Relaxed structures: P63/mmc MoS2(0001) on R-3m Al4C3(0001)

1 cell of MoS2(0001) on 1 of Al4C3(0001), with [1-210] along [1-210]; the film is strained by +4.9% and +4.9% in the plane and −2.0% along its normal. The learned potential PET-MAD placed the film on the substrate, for up to three pairs of terminations. DFT then relaxed up to 6 Å on each side of the interface, with the rest of the substrate held and the rest of the film rigid, and the same atoms of each slab alone.

The interface (12 Al, 9 C, 4 Mo and 8 S atoms), relaxed in r2SCAN+rVV10:
33
Lattice="3.3304 0 0 -1.6652 2.8842 0 0 0 60.48" pbc="T T F"
Al -0.002 1.918 6.802
C 1.663 2.879 7.039
Al -1.663 2.881 8.981
C 0 1.919 9.988
Al 1.667 0.957 10.969
C 1.665 0.961 12.878
Al 0 1.923 13.216
Al 1.665 0.961 15.034
C 0 1.923 15.371
Al 0 1.923 17.283
C 1.665 0.961 18.275
Al 0 0 19.266
C 0 0 21.178
Al 1.665 0.961 21.515
Al 0 0 23.334
C 1.665 0.961 23.671
Al 1.665 0.963 25.591
C -0.001 0.002 26.569
Al -0.001 1.925 27.583
C 0.001 1.926 29.513
Al -1.654 2.881 29.857
S 0.007 0.005 32.441
Mo 1.672 0.967 33.933
S 0.007 0.005 35.435
S 1.674 0.968 38.508
Mo 0.008 0.007 40.021
S 1.674 0.967 41.535
S 0.008 0.001 44.59
Mo 1.673 0.963 46.103
S 0.009 0 47.617
S 1.669 0.967 50.663
Mo 0.005 0.005 52.178
S 1.671 0.966 53.69

The strained slab of P63/mmc MoS2(0001) alone (4 Mo and 8 S atoms), relaxed in r2SCAN+rVV10:
12
Lattice="3.3304 0 0 -1.6652 2.8842 0 0 0 34.56" pbc="T T F"
S 0.014 0.008 6.642
Mo 1.679 0.969 8.151
S 0.014 0.008 9.66
S 1.679 0.967 12.726
Mo 0.013 0.006 14.239
S 1.679 0.966 15.753
S 0.013 0 18.807
Mo 1.679 0.962 20.321
S -1.651 2.884 21.835
S 1.675 0.966 24.881
Mo 0.01 0.004 26.396
S 1.676 0.966 27.908
